Relaxed surfaces of Ti8Nb8TlSb7O48 (P1)

Miller indices refer to the conventional cell with roughly a = 10.3 Å, b = 10.1 Å, c = 11.0 Å, alpha = 116.2°, beta = 117.7°, gamma = 65.1°. A slab's termination, or an adsorbate's site, needn't be the most stable one. Unless it was free, the lattice is the bulk crystal's, which may come from another functional.

A (1-10) slab (16 Nb, 96 O, 14 Sb, 16 Ti and 2 Tl atoms), relaxed in r2SCAN with the first 57 atoms held:
144
Lattice="11.0464 0 0 -1.7751 14.4826 0 0 0 25.1253" pbc="T T F"
O 9.977 0.883 10.61
O 6.715 4.481 10.604
O 3.571 8.057 10.608
O 0.34 11.741 10.611
Nb -0.32 2.69 10.78
Nb 7.502 6.335 10.783
Nb 4.27 9.942 10.776
Nb 1.091 13.614 10.78
Tl 3.54 2.924 11.207
Sb 0.373 6.285 11.212
Sb 8.219 9.901 11.19
Sb 5.028 13.563 11.185
Ti 7.224 2.902 11.578
Ti 4.001 6.494 11.622
Ti 0.764 10.134 11.555
Ti 8.662 13.752 11.594
O 9.187 3.357 11.721
O 5.903 6.927 11.731
O 2.732 10.611 11.718
O -0.463 14.244 11.734
O 1.007 2.502 12.045
O -1.047 9.639 12.043
O 2.142 6.027 12.116
O 8.662 6.009 12.14
O 5.441 9.609 12.121
O 2.253 13.278 12.15
O 6.796 13.281 12.086
O 5.468 2.438 12.185
O 7.748 1.487 12.941
O 1.297 8.756 12.95
O 3.164 1.577 13.035
O -0.05 5.135 13.025
O 4.457 5.098 13.026
O 7.77 8.717 12.995
O 4.587 12.384 13.028
O 9.107 12.439 13.035
O 10.464 0.635 13.334
O 7.24 4.16 13.393
O 3.995 7.736 13.371
O 0.778 11.4 13.369
Ti 1.315 1.039 13.526
Ti 9.145 4.638 13.543
Ti 5.927 8.252 13.516
Ti 2.756 11.901 13.499
Sb 4.964 1.288 13.822
Sb 1.721 4.856 13.934
Sb 6.379 12.102 13.892
Sb 9.506 8.434 13.96
Nb 8.868 1.208 14.322
Nb 5.679 4.82 14.346
Nb 2.442 8.476 14.317
Nb -0.722 12.031 14.333
O 9.633 3.034 14.507
O 6.405 6.647 14.491
O 3.22 10.28 14.472
O -0.1 13.901 14.551
O 9.561 10.254 14.764
O 2.51 1.314 7.306
O 7.498 1.506 7.334
O 4.355 5.248 7.348
O 1.062 8.721 7.316
O 8.986 12.382 7.335
O -0.572 4.935 7.397
O 7.205 8.436 7.404
O 4.087 12.151 7.413
O 10.226 0.779 7.726
O 7.067 4.415 7.667
O 3.818 8.042 7.708
O 0.672 11.648 7.743
Ti 0.945 0.879 8.19
Sb 4.249 1.113 8.231
Ti 8.84 4.502 8.17
Ti 5.556 8.08 8.223
Ti 2.437 11.745 8.216
Sb 1.171 4.722 8.282
Sb 8.965 8.352 8.254
Sb 5.813 11.964 8.304
Nb 8.532 1.131 8.649
Nb 5.395 4.691 8.594
Nb 2.102 8.363 8.632
Nb -1.038 11.981 8.654
O 4.585 2.929 8.927
O 9.314 3.012 9.055
O 2.92 10.214 9.059
O 9.211 10.166 9.124
O -0.286 13.854 9.052
O 0.907 2.367 9.222
O 1.426 6.542 9.156
O 5.971 6.567 9.169
O 6.035 13.793 9.177
O 8.738 5.923 9.273
O 5.561 9.533 9.276
O 2.417 13.113 9.358
O 3.429 0.955 10.104
O 7.349 1.749 10.23
O 0.329 4.554 10.186
O 8.144 8.153 10.172
O 0.933 8.989 10.203
O 4.999 11.774 10.221
O 8.801 12.613 10.246
O 3.968 5.002 10.426
O 5.863 9.503 14.746
O 1.187 2.193 14.864
O 9.003 5.737 14.905
O 1.753 6.647 14.906
O 2.511 12.999 14.896
O 6.433 13.861 14.896
O 4.967 2.907 15.016
O 7.58 1.577 15.827
O 4.366 5.235 15.788
O 8.468 8.174 15.821
O 5.27 11.901 15.822
O 0.534 11.674 15.927
O 8.893 12.355 15.905
O 10.265 0.903 16.027
O 0.704 4.634 15.959
O 4.056 8.181 16.004
O 1.38 8.935 15.982
O 7.02 4.53 16.086
Nb -0.008 2.804 16.447
Nb 4.877 10.042 16.419
O 3.992 0.763 16.506
Nb 7.79 6.426 16.475
Nb 1.3 13.513 16.498
Sb 0.936 6.523 16.808
Sb 5.52 13.72 16.755
Ti 7.572 3.021 16.926
Ti 4.337 6.646 16.888
Tl 8.672 10.13 16.901
Ti 8.888 13.852 16.899
Sb 4.234 2.67 16.977
Ti 1.25 10.474 17.077
O 9.329 3.121 17.382
O 6.085 6.771 17.414
O 6.465 9.993 17.41
O 3.344 10.291 17.406
O -0.386 13.916 17.372
O 2.665 6.342 17.688
O 7.215 13.539 17.704
O 1.033 2.403 17.752
O 6.008 2.551 17.819
O 8.845 6.097 17.791
O -0.349 10.089 17.825
O 1.963 12.448 17.758

A (1-10) slab (16 Nb, 96 O, 14 Sb, 16 Ti and 2 Tl atoms), relaxed in r2SCAN with the first 56 atoms held:
144
Lattice="11.0464 0 0 -1.7751 14.4826 0 0 0 25.8467" pbc="T T F"
O 3.507 0.87 10.922
O 7.379 1.734 10.984
O 0.367 4.517 10.985
O 8.152 8.117 11.02
O 0.976 8.977 10.967
O 5 11.754 11.024
O 8.825 12.589 11.027
O 4.011 5.064 11.167
O 9.977 0.883 11.366
O 6.715 4.481 11.36
O 3.571 8.057 11.364
O 0.34 11.741 11.367
Nb -0.32 2.69 11.536
Nb 7.502 6.335 11.539
Nb 4.27 9.942 11.532
Nb 1.091 13.614 11.536
Sb 8.219 9.901 11.946
Sb 5.028 13.563 11.941
Tl 3.54 2.924 11.963
Sb 0.373 6.285 11.968
Ti 7.224 2.902 12.334
Ti 0.764 10.134 12.311
Ti 4.001 6.494 12.378
Ti 8.662 13.752 12.35
O 9.187 3.357 12.477
O 5.903 6.927 12.487
O 2.732 10.611 12.474
O -0.463 14.244 12.49
O 1.007 2.502 12.801
O -1.047 9.639 12.799
O 6.796 13.281 12.842
O 5.468 2.438 12.941
O 2.142 6.027 12.872
O 8.662 6.009 12.896
O 5.441 9.609 12.877
O 2.253 13.278 12.906
O 7.748 1.487 13.697
O 1.297 8.756 13.706
O 3.164 1.577 13.791
O -0.05 5.135 13.781
O 4.457 5.098 13.782
O 7.77 8.717 13.751
O 4.587 12.384 13.784
O 9.107 12.439 13.791
O 10.464 0.635 14.09
O 7.24 4.16 14.149
O 3.995 7.736 14.127
O 0.778 11.4 14.125
Ti 1.315 1.039 14.282
Ti 9.145 4.638 14.299
Ti 5.927 8.252 14.272
Ti 2.756 11.901 14.255
Sb 4.964 1.288 14.578
Sb 6.379 12.102 14.648
Sb 1.721 4.856 14.691
Sb 9.506 8.434 14.717
O 9.438 10.784 7.806
O 2.567 1.241 8.102
O 7.544 1.454 8.097
O 4.361 5.212 8.112
O 1.048 8.733 8.107
O 7.134 8.65 8.111
O -0.537 4.912 8.159
O 8.759 12.008 8.203
O 4.194 12.133 8.187
O 10.277 0.666 8.498
O 7.068 4.376 8.452
O 3.826 8.044 8.465
O 0.753 11.661 8.542
Sb 8.977 8.721 8.759
Ti 8.86 4.491 8.938
Ti 0.976 0.84 8.974
Sb 4.303 1.106 9.033
Ti 5.564 8.108 8.972
Ti 2.556 11.748 8.972
Sb 1.188 4.701 9.055
Sb 5.893 11.909 9.139
Nb 8.565 1.104 9.43
Nb 5.407 4.695 9.372
Nb 2.112 8.341 9.4
Nb -0.868 11.817 9.524
O 4.538 2.928 9.755
O 9.369 2.968 9.786
O 2.942 10.208 9.812
O -0.279 13.756 9.777
O 1.439 6.525 9.908
O 6.015 6.579 9.871
O 0.955 2.309 10.005
O 5.555 9.555 10.037
O 6.069 13.761 9.967
O 8.782 5.822 10.087
O 2.47 13.061 10.15
O 9.378 10.133 10.184
Nb 8.928 1.262 15.042
Nb 5.711 4.85 15.078
Nb 2.443 8.426 15.054
Nb -0.789 12.011 15.132
O 9.532 3.053 15.292
O 6.303 6.658 15.254
O 3.148 10.289 15.273
O -0.05 13.976 15.283
O 9.652 10.244 15.487
O 1.116 2.269 15.58
O 5.871 9.45 15.571
O 6.397 13.882 15.59
O 5.017 2.954 15.699
O 9.007 5.721 15.655
O 1.74 6.669 15.697
O 2.497 12.662 15.851
O 4.35 5.22 16.542
O 8.414 8.14 16.488
O 8.874 12.559 16.524
O 7.585 1.566 16.567
O 1.344 9.118 16.577
O 5.434 11.836 16.625
O 0.677 4.662 16.729
O 3.819 0.942 16.814
O 10.242 0.96 16.784
O 7.028 4.548 16.823
O 3.946 8.21 16.845
Ti 1.968 10.824 16.809
O 0.413 11.838 16.968
Nb -0.039 2.816 17.224
Nb 7.817 6.463 17.21
Nb 4.934 9.98 17.226
Nb 1.108 13.747 17.369
Sb 5.442 13.748 17.427
Sb 4.187 2.752 17.6
Ti 7.539 3.015 17.645
Sb 0.95 6.447 17.625
Ti 4.338 6.619 17.655
Ti 8.777 13.892 17.669
O 3.27 10.647 18.016
O 9.3 3.151 18.139
Tl 8.746 10.08 18.103
O 6.072 6.739 18.151
O -0.539 14.056 18.29
O 7.101 13.607 18.438
O 1.027 2.464 18.518
O 5.939 2.546 18.477
O 2.68 6.231 18.477
O 8.908 6.21 18.522
O 6.063 9.722 18.508
O 2.172 13.278 18.629

A (100) slab (16 Nb, 96 O, 14 Sb, 16 Ti and 2 Tl atoms), relaxed in r2SCAN with the first 96 atoms held:
144
Lattice="10.0644 0 0 4.8399 9.9297 0 0 0 34.7261" pbc="T T F"
O 4.666 1.194 11.767
O 9.745 2.525 11.828
O 9.713 8.051 11.756
Ti 5.786 8.283 11.855
O 2.305 2.842 11.993
O 9.38 5.364 12.008
O 4.361 6.928 11.981
O 7.254 7.036 12.07
O 14.331 9.565 12.124
Ti 10.856 4.173 12.249
O 12.27 5.498 12.167
O 7.14 1.272 12.271
O 6.953 4.295 12.293
O 6.919 9.88 12.286
Sb 12.393 7.419 12.679
Nb 9.026 1.165 12.982
Nb 8.789 7.096 13.305
Sb 5.431 0.847 13.608
O 10.842 3.943 14.02
O 10.681 6.969 13.989
Ti 6.956 4.133 14.051
O 5.753 8.327 14.077
O 5.507 2.78 14.155
O 8.399 8.645 14.177
O 10.578 1.185 14.271
O 3.411 1.363 14.326
O 8.413 2.88 14.274
O 5.421 5.419 14.317
Ti 6.834 9.915 14.429
O 8.071 0.217 14.516
O 8.048 5.72 14.463
O 13.178 7.111 14.506
Sb 3.505 3.285 14.882
Nb 4.95 6.939 15.19
Nb 9.942 2.986 15.54
Sb 11.32 6.658 15.886
O 1.747 2.811 16.235
Ti 8.092 0.001 16.273
O 6.842 4.142 16.276
O 11.47 8.587 16.331
O 7.176 9.737 16.262
O 6.372 1.182 16.545
O 9.473 4.46 16.46
O 9.38 7.042 16.473
O 6.511 7.053 16.468
O 4.426 8.771 16.457
O 9.105 1.618 16.672
O 4.221 2.943 16.742
Ti 7.947 5.788 16.667
O 4.083 6.013 16.754
Tl 9.341 9.207 16.948
Nb 6.123 2.78 17.428
Nb 5.905 8.741 17.777
Sb 2.501 2.502 18.082
O 8.012 0.044 18.472
O 7.963 5.606 18.45
Ti 4.014 5.795 18.515
O 7.739 8.697 18.526
O 0.594 0.397 18.552
O 2.609 4.442 18.591
O 7.639 2.874 18.671
O 5.498 4.555 18.741
O 12.578 7.085 18.736
O 10.55 3.02 18.784
Ti 9.126 1.638 18.884
O 5.165 7.434 18.925
O 5.183 1.869 18.982
O 10.239 8.805 19.03
Sb 10.627 4.949 19.323
Nb 12.092 8.615 19.612
Nb 7.033 4.672 19.97
Sb 8.612 8.333 20.278
O 9.151 1.445 20.642
Ti 5.224 1.677 20.741
O 8.944 4.518 20.652
O 3.958 5.848 20.713
O 3.799 0.321 20.867
O 6.583 6.165 20.879
O 13.658 8.688 20.894
O 6.692 0.429 20.956
O 3.705 2.958 21.009
Ti 5.069 7.496 21.135
O 6.483 8.821 21.053
O 6.357 3.274 21.172
O 11.418 4.595 21.157
O 11.231 7.618 21.178
Sb 1.766 0.812 21.565
Nb 3.24 4.488 21.867
Nb 8.227 0.489 22.191
Sb 9.709 4.17 22.494
O 10.119 0.363 22.875
O 5.056 7.266 22.906
Ti 11.234 7.456 22.936
O 5.191 1.72 22.963
O 9.784 6.103 23.041
O 7.837 2.039 23.063
O 3.64 1.188 6.718
O 6.067 9.777 7.551
O 10.749 3.664 7.922
Nb 2.938 0.558 8.14
Sb 4.551 9.181 8.583
Nb 11.668 5.078 8.845
O 8.702 8.972 8.822
O 9.162 1.089 9.035
O 11.096 6.814 8.98
Ti 9.925 2.703 9.371
O 3.378 5.127 9.414
O 1.598 1.547 9.642
O 4.017 1.596 9.552
O 8.413 3.706 9.699
O 8.616 6.548 9.701
Ti 9.865 8.043 9.893
O 11.121 9.476 9.93
O 5.998 5.472 10.102
O 5.728 8.643 10.112
Sb 6.122 1.416 10.311
O 10.982 4.208 10.274
Nb 7.808 5.245 10.661
Nb 2.744 1.356 11.15
Sb 4.398 5.051 11.182
O 2.244 3.285 23.276
O 4.622 4.482 23.263
O 7.402 4.841 23.333
O 12.619 6.117 23.268
O 12.369 9.055 23.318
O 2.528 0.41 23.424
Ti 6.293 3.28 23.429
Sb 6.907 6.68 23.765
O 9.868 8.708 23.784
Nb 5.224 0.496 24.417
Sb 0.944 0.214 24.619
Nb 3.808 5.853 24.767
Ti 2.757 2.703 24.863
O 6.143 2.817 25.072
O 5.636 6.146 25.206
O 1.159 1.962 25.388
O 3.873 1.257 25.485
O 6.549 0.191 25.717
O 3.211 4.301 25.671
O 12.996 7.142 25.739
O 14.537 9.627 25.857
Ti 12.811 8.972 26.297
Tl 6.184 2.077 27.415
O 12.675 9.1 27.914

A (100) slab (16 Nb, 96 O, 14 Sb, 16 Ti and 2 Tl atoms), relaxed in r2SCAN with the first 96 atoms held:
144
Lattice="10.0644 0 0 4.8399 9.9297 0 0 0 34.7261" pbc="T T F"
O 4.666 1.194 11.767
O 9.745 2.525 11.828
O 9.713 8.051 11.756
Ti 5.786 8.283 11.855
O 2.305 2.842 11.993
O 9.38 5.364 12.008
O 4.361 6.928 11.981
O 7.254 7.036 12.07
O 14.331 9.565 12.124
Ti 10.856 4.173 12.249
O 12.27 5.498 12.167
O 7.14 1.272 12.271
O 6.953 4.295 12.293
O 6.919 9.88 12.286
Sb 12.393 7.419 12.679
Nb 9.026 1.165 12.982
Nb 8.789 7.096 13.305
Sb 5.431 0.847 13.608
O 10.842 3.943 14.02
O 10.681 6.969 13.989
Ti 6.956 4.133 14.051
O 5.753 8.327 14.077
O 5.507 2.78 14.155
O 8.399 8.645 14.177
O 10.578 1.185 14.271
O 3.411 1.363 14.326
O 8.413 2.88 14.274
O 5.421 5.419 14.317
Ti 6.834 9.915 14.429
O 8.071 0.217 14.516
O 8.048 5.72 14.463
O 13.178 7.111 14.506
Sb 3.505 3.285 14.882
Nb 4.95 6.939 15.19
Nb 9.942 2.986 15.54
Sb 11.32 6.658 15.886
O 1.747 2.811 16.235
Ti 8.092 0.001 16.273
O 6.842 4.142 16.276
O 11.47 8.587 16.331
O 7.176 9.737 16.262
O 6.372 1.182 16.545
O 9.473 4.46 16.46
O 9.38 7.042 16.473
O 6.511 7.053 16.468
O 4.426 8.771 16.457
O 9.105 1.618 16.672
O 4.221 2.943 16.742
Ti 7.947 5.788 16.667
O 4.083 6.013 16.754
Tl 9.341 9.207 16.948
Nb 6.123 2.78 17.428
Nb 5.905 8.741 17.777
Sb 2.501 2.502 18.082
O 8.012 0.044 18.472
O 7.963 5.606 18.45
Ti 4.014 5.795 18.515
O 7.739 8.697 18.526
O 0.594 0.397 18.552
O 2.609 4.442 18.591
O 7.639 2.874 18.671
O 5.498 4.555 18.741
O 12.578 7.085 18.736
O 10.55 3.02 18.784
Ti 9.126 1.638 18.884
O 5.165 7.434 18.925
O 5.183 1.869 18.982
O 10.239 8.805 19.03
Sb 10.627 4.949 19.323
Nb 12.092 8.615 19.612
Nb 7.033 4.672 19.97
Sb 8.612 8.333 20.278
O 9.151 1.445 20.642
Ti 5.224 1.677 20.741
O 8.944 4.518 20.652
O 3.958 5.848 20.713
O 3.799 0.321 20.867
O 6.583 6.165 20.879
O 13.658 8.688 20.894
O 6.692 0.429 20.956
O 3.705 2.958 21.009
Ti 5.069 7.496 21.135
O 6.483 8.821 21.053
O 6.357 3.274 21.172
O 11.418 4.595 21.157
O 11.231 7.618 21.178
Sb 1.766 0.812 21.565
Nb 3.24 4.488 21.867
Nb 8.227 0.489 22.191
Sb 9.709 4.17 22.494
O 10.119 0.363 22.875
O 5.056 7.266 22.906
Ti 11.234 7.456 22.936
O 5.191 1.72 22.963
O 9.784 6.103 23.041
O 7.837 2.039 23.063
O 3.643 1.188 6.718
O 6.07 9.778 7.55
O 10.747 3.662 7.922
Nb 2.94 0.559 8.14
Sb 4.553 9.179 8.582
Nb 11.667 5.077 8.844
O 8.702 8.972 8.822
O 9.165 1.087 9.036
O 11.093 6.812 8.98
Ti 9.924 2.704 9.372
O 3.377 5.125 9.414
O 1.602 1.547 9.641
O 4.022 1.597 9.551
O 8.411 3.705 9.699
O 8.613 6.548 9.704
Ti 9.862 8.038 9.894
O 11.123 9.471 9.931
O 5.995 5.47 10.104
O 5.729 8.643 10.111
Sb 6.121 1.41 10.311
O 10.981 4.207 10.273
Nb 7.804 5.241 10.665
Nb 2.743 1.356 11.151
Sb 4.394 5.051 11.185
O 2.181 3.304 23.253
O 4.586 4.452 23.289
O 12.608 6.109 23.294
O 12.37 9.052 23.307
O 2.525 0.509 23.415
O 7.34 4.857 23.384
Ti 6.288 3.254 23.455
O 9.873 8.715 23.756
Sb 6.819 6.671 23.856
Nb 5.233 0.493 24.431
Sb 0.937 0.098 24.618
Ti 2.699 2.595 24.802
Nb 3.71 5.759 24.833
O 6.158 2.714 25.081
O 5.531 6.106 25.258
O 1.131 1.868 25.375
O 3.862 1.199 25.482
O 3.142 4.18 25.677
O 6.516 0.099 25.758
O 12.91 7.045 25.828
O 14.408 9.61 25.765
Ti 12.772 8.898 26.348
Tl 6.352 1.948 27.478
O 12.68 9.131 27.964

A (110) slab (16 Nb, 96 O, 14 Sb, 16 Ti and 2 Tl atoms), relaxed in r2SCAN with the first 56 atoms held:
144
Lattice="11.0464 0 0 0.452 11.1031 0 0 0 28.5003" pbc="T T F"
Nb 2.641 0.987 11.649
Nb 2.866 6.536 11.611
Sb 6.558 1.415 11.706
Sb 6.803 6.94 11.669
O 3.8 2.338 11.998
O 8.327 2.314 11.979
O 8.571 7.837 11.966
O 4.028 7.9 11.971
O 4.14 5.08 12.28
O 4.304 10.614 12.288
O 10.6 6.009 12.626
O 10.882 8.77 12.826
O 10.196 0.593 12.913
O 6.135 3.208 12.887
O 10.642 3.208 12.925
O 6.362 8.762 12.88
Sb 7.905 4.112 13.183
Nb 0.817 4.523 13.226
Sb 8.154 9.621 13.177
Nb 1.053 10.061 13.255
Ti 4.284 3.717 13.393
Ti 4.531 9.225 13.371
O 6.551 0.401 13.457
O 1.854 0.775 13.499
O 6.775 5.992 13.462
O 2.115 6.334 13.48
O 2.379 3.559 13.869
O 2.553 9.086 13.87
O 4.325 1.872 14.642
O 4.507 7.421 14.63
O 4.772 4.652 15.014
O 11.149 5.028 15.041
O 4.995 10.169 15.009
O 11.336 10.461 15.04
Tl 9.724 1.351 15.067
Ti 2.362 1.722 15.095
Ti 2.539 7.25 15.104
Nb 5.864 0.92 15.293
Nb 6.045 6.468 15.282
Sb 9.994 6.881 15.33
O 7.192 2.181 15.503
O 0.606 2.32 15.569
O 0.728 7.73 15.608
O 7.216 7.807 15.639
O 7.315 4.974 15.848
O 7.548 10.513 15.869
O 2.518 0.351 16.239
O 2.751 5.886 16.237
O 9.349 3.155 16.445
O 2.887 3.059 16.534
O 3.073 8.62 16.506
O 9.545 8.665 16.546
Sb 11.148 3.937 16.748
Nb 4.007 4.436 16.836
Sb 11.282 9.625 16.845
Nb 4.217 9.983 16.81
O 8.858 7.189 7.176
O 8.664 1.625 7.309
O 4.025 5.219 7.382
O 4.593 10.545 7.519
O 0.735 7.54 7.664
O 5.197 2.071 7.772
Tl 2.646 6.68 7.839
O 5.513 7.929 7.79
Sb 3.346 1.205 7.896
O 9.405 4.682 7.938
O 9.57 10.269 7.974
Ti 6.976 1.667 8.119
Nb 10.325 6.394 8.11
Ti 7.197 7.281 8.061
Nb 10.239 0.935 8.242
O 0.365 2.339 8.364
O 1.03 10.648 8.515
O 0.846 5.108 8.583
O 7.116 5.741 8.914
O 6.906 0.177 9.025
O 2.919 8.684 9.012
Sb 4.828 9.379 9.046
Sb 4.505 4.399 9.109
O 2.837 3.302 9.224
O 7.38 2.973 9.369
O 7.671 8.482 9.371
Nb 8.561 4.395 9.614
Nb 8.818 9.95 9.594
Ti 1.088 3.69 9.675
O 3.231 0.581 9.81
Ti 1.309 9.372 9.764
O 3.546 5.994 9.876
O 9.775 6.442 9.872
O 9.601 0.843 9.98
O 10.471 9.044 10.14
O 10.108 3.578 10.322
O 1.286 7.479 10.897
O 0.999 1.933 11.04
O 1.651 10.314 11.347
O 1.494 4.681 11.376
O 7.906 5.067 11.386
O 8.209 10.592 11.419
Ti 10.454 7.387 11.547
Ti 10.214 1.881 11.61
Ti 7.47 3.562 16.901
Ti 7.665 9.12 16.951
O 9.702 0.269 17.058
O 5.148 0.757 17.098
O 9.959 5.921 17.065
O 5.353 6.302 17.124
O 5.608 3.484 17.444
O 5.786 9.074 17.536
O 7.493 1.836 18.148
O 7.711 7.391 18.2
O 8.107 4.522 18.526
O 8.32 10.077 18.578
O 3.301 4.903 18.712
O 3.507 10.455 18.704
Nb 9.054 0.99 18.819
Ti 5.564 1.713 18.876
Nb 9.297 6.563 18.859
Ti 5.786 7.274 18.879
Sb 2.03 1.194 19.145
O 10.262 2.428 19.056
O 10.489 7.996 19.138
Sb 2.252 6.766 19.178
O 3.787 2.16 19.292
O 4.01 7.719 19.332
O 10.758 5.185 19.46
O 10.997 10.732 19.474
O 5.784 0.294 19.969
O 6.018 5.836 19.956
O 6.247 3.066 20.138
Nb 7.436 4.482 20.247
O 6.489 8.625 20.184
Ti 10.664 3.686 20.327
Nb 7.66 10.048 20.298
Ti 10.902 9.265 20.392
O 8.315 0.712 20.47
O 1.446 3.197 20.55
O 8.532 6.234 20.486
Sb 3.248 4.119 20.626
O 1.688 8.749 20.577
Sb 3.491 9.684 20.625
O 2.135 0.341 20.892
O 2.36 5.88 20.907
O 9.001 3.771 21.177
O 9.237 9.361 21.236

A (011) slab (16 Nb, 96 O, 14 Sb, 16 Ti and 2 Tl atoms), relaxed in r2SCAN with the first 66 atoms held:
144
Lattice="10.4068 0 0 1.1091 15.3065 0 0 0 28.3877" pbc="T T F"
Nb 5.228 4.647 11.702
Ti 10.37 1.897 11.771
O 1.822 3.076 11.789
Sb 3.185 11.023 12.013
O 9.389 3.597 12.081
O 11.169 13.827 12.075
O 8.159 5.887 12.214
O 7.705 11.005 12.232
Sb 5.254 13.766 12.25
Nb 2.049 4.835 12.548
O 5.472 6.41 12.487
Ti 7.334 7.595 12.472
O 8.806 8.591 12.711
O 8.395 14.205 12.667
O 4.958 11.625 12.777
O 6.549 3.69 12.885
O 3.091 1.042 12.965
O 2.714 6.725 12.969
Nb 9.423 10.477 13.04
Ti 4.165 7.708 13.183
O 6.02 8.941 13.211
Sb 6.278 1.567 13.402
O 3.81 4.334 13.411
O 3.226 9.427 13.51
O 2.058 11.677 13.535
O 0.39 1.392 13.607
Sb 8.332 4.352 13.583
O 9.725 12.226 13.881
Ti 1.123 13.383 13.899
O 1.012 4.725 14.05
Nb 6.274 10.678 13.996
O 8.062 2.085 14.174
O 10.742 9.518 14.257
O 6.923 12.579 14.302
O 2.773 14.167 14.318
O 7.361 6.987 14.412
Nb 2.116 1.019 14.509
Ti 8.381 13.549 14.562
O 10.278 14.706 14.606
Sb 10.436 7.413 14.771
O 7.988 10.182 14.812
O 5.177 2.263 14.908
O 7.47 15.262 14.905
O 4.554 7.339 15.041
Sb 2.11 10.077 15.05
O 2.375 2.745 15.237
Ti 4.242 3.932 15.23
Nb 9.345 1.189 15.364
O 5.112 10.766 15.423
O 5.675 4.965 15.492
O 3.496 0.1 15.595
O 1.807 7.953 15.585
O 10.029 3.049 15.723
O 1.146 12.697 15.811
Ti 1.028 4.111 15.944
Nb 6.297 6.84 15.857
O 2.899 5.268 15.966
Tl 4.078 13.196 15.989
O 0.709 0.669 16.191
O 10.49 5.782 16.294
O 9.328 8.067 16.308
O 8.769 13.165 16.422
Sb 5.234 0.543 16.459
O 6.483 8.656 16.58
Ti 8.387 9.778 16.673
Nb 3.155 7.005 16.75
O 9.33 8.373 7.323
O 4.802 5.14 7.84
Sb 2.112 8.715 7.766
O 6.559 7.932 8.193
O 3.804 9.257 8.559
O 2.228 4.097 8.681
Ti 6.09 6.027 8.7
O 8.104 6.034 8.733
Nb 8.421 8.228 8.772
O 3.197 14.328 8.771
Ti 3.231 5.357 8.992
O 2.011 7.059 8.953
O 0.983 9.614 9.085
Sb 6.268 14.569 9.272
O 8.652 10.16 9.463
O 4.762 6.86 9.605
O 10.773 14.624 9.625
O 1.449 12.234 9.749
Nb 5.2 8.752 9.795
O 6.047 10.509 9.763
Ti 10.503 11.138 9.85
O 7.967 15.137 10
O 9.737 7.51 10.068
Nb 2.126 14.134 10.116
O 6.292 4.786 10.208
O 9.087 12.513 10.226
Tl 9.133 5.247 10.4
Ti 7.496 11.355 10.43
O 6.308 13.027 10.588
O 4.037 0.092 10.67
Sb 1.146 7.694 10.737
O 6.95 8.084 10.731
O 1.222 0.854 10.817
O 3.493 5.099 10.911
Nb 9.426 14.45 11.075
Ti 3.085 1.712 11.249
O 4.506 2.753 11.237
O 0.847 5.747 11.23
O 4.248 8.699 11.357
O 8.892 1.008 11.488
O 3.483 13.284 11.485
O 10.586 10.542 11.595
O 8.259 1.108 16.85
O 6.089 13.802 16.909
O 9.87 10.637 16.968
O 4.15 3.273 17.122
Ti 5.234 9.981 17.119
O 7.565 6.102 17.174
O 3.81 9 17.22
O 4.783 6.606 17.445
Nb 10.459 12.514 17.419
O 7.108 10.848 17.593
O 4.247 11.648 17.639
O 1.501 3.632 17.652
Sb 7.602 4.261 17.795
Ti 0.941 0.221 17.963
Sb 10.184 6.713 18.01
O 3.09 13.978 18.041
O 1.789 6.823 18.095
O 10.827 14.444 18.18
Nb 7.327 12.856 18.282
O 2.539 1.157 18.426
O 1.487 11.816 18.5
Ti 8.295 0.495 18.612
Nb 3.181 2.875 18.641
O 9.502 4.639 18.58
O 8.019 14.752 18.683
O 9.092 12.354 18.83
O 10.269 1.424 19.006
Sb 3.236 12.355 19.165
O 7.62 1.954 19.514
O 6.779 4.601 19.53
Nb 10.557 3.279 19.616
O 6.207 12.649 19.594
O 4.693 2.685 19.79
O 1.954 3.524 20.098
Sb 6.431 3.054 20.659
O 9.733 3.37 21.12
